Relaxed crystal structures

K2MoCl6 (C2/m), relaxed in r2SCAN+U+rVV10:
{"group": "C2/m", "cell": {"a": 12.225, "b": 6.766, "c": 6.791, "beta": 123.59}, "sites": [["K", "4i", 0.2494, 0, 0.7434], ["Mo", "2a", 0, 0, 0], ["Cl", "4i", 0.2381, 0, 0.2073], ["Cl", "8j", 0.0146, 0.2477, 0.261]]}

Cs2AgMoCl6 (Fm-3m), relaxed in r2SCAN+U+rVV10:
{"group": "Fm-3m", "cell": {"a": 10.33}, "sites": [["Mo", "4a", 0, 0, 0], ["Ag", "4b", 0.5, 0.5, 0.5], ["Cs", "8c", 0.25, 0.25, 0.25], ["Cl", "24e", 0.2397, 0, 0]]}

WMoCl6 (C2), relaxed in r2SCAN+U+rVV10:
{"group": "C2", "cell": {"a": 6.173, "b": 10.685, "c": 6.21, "beta": 108.97}, "sites": [["Mo", "2a", 0, 0.1665, 0], ["W", "2a", 0, 0.8336, 0], ["Cl", "4c", 0.2353, -0.0002, 0.2421], ["Cl", "4c", 0.2502, 0.3288, 0.2401], ["Cl", "4c", 0.2494, 0.6716, 0.2401]]}

WMoCl6 (R3), relaxed in r2SCAN+U+rVV10:
{"group": "R3", "cell": {"a": 6.172, "c": 17.538}, "sites": [["Mo", "3a", 0, 0, 0.3333], ["W", "3a", 0, 0, 0.6663], ["Cl", "9b", 0.3431, 0.0011, 0.0803], ["Cl", "9b", 0.6573, 0.9998, 0.9193]]}

WMoCl6 (P312), relaxed in r2SCAN+U+rVV10:
{"group": "P312", "cell": {"a": 6.161, "c": 5.885}, "sites": [["Mo", "1c", "1/3", "2/3", 0], ["W", "1e", "2/3", "1/3", 0], ["Cl", "6l", 0.3417, 0.0005, 0.2399]]}
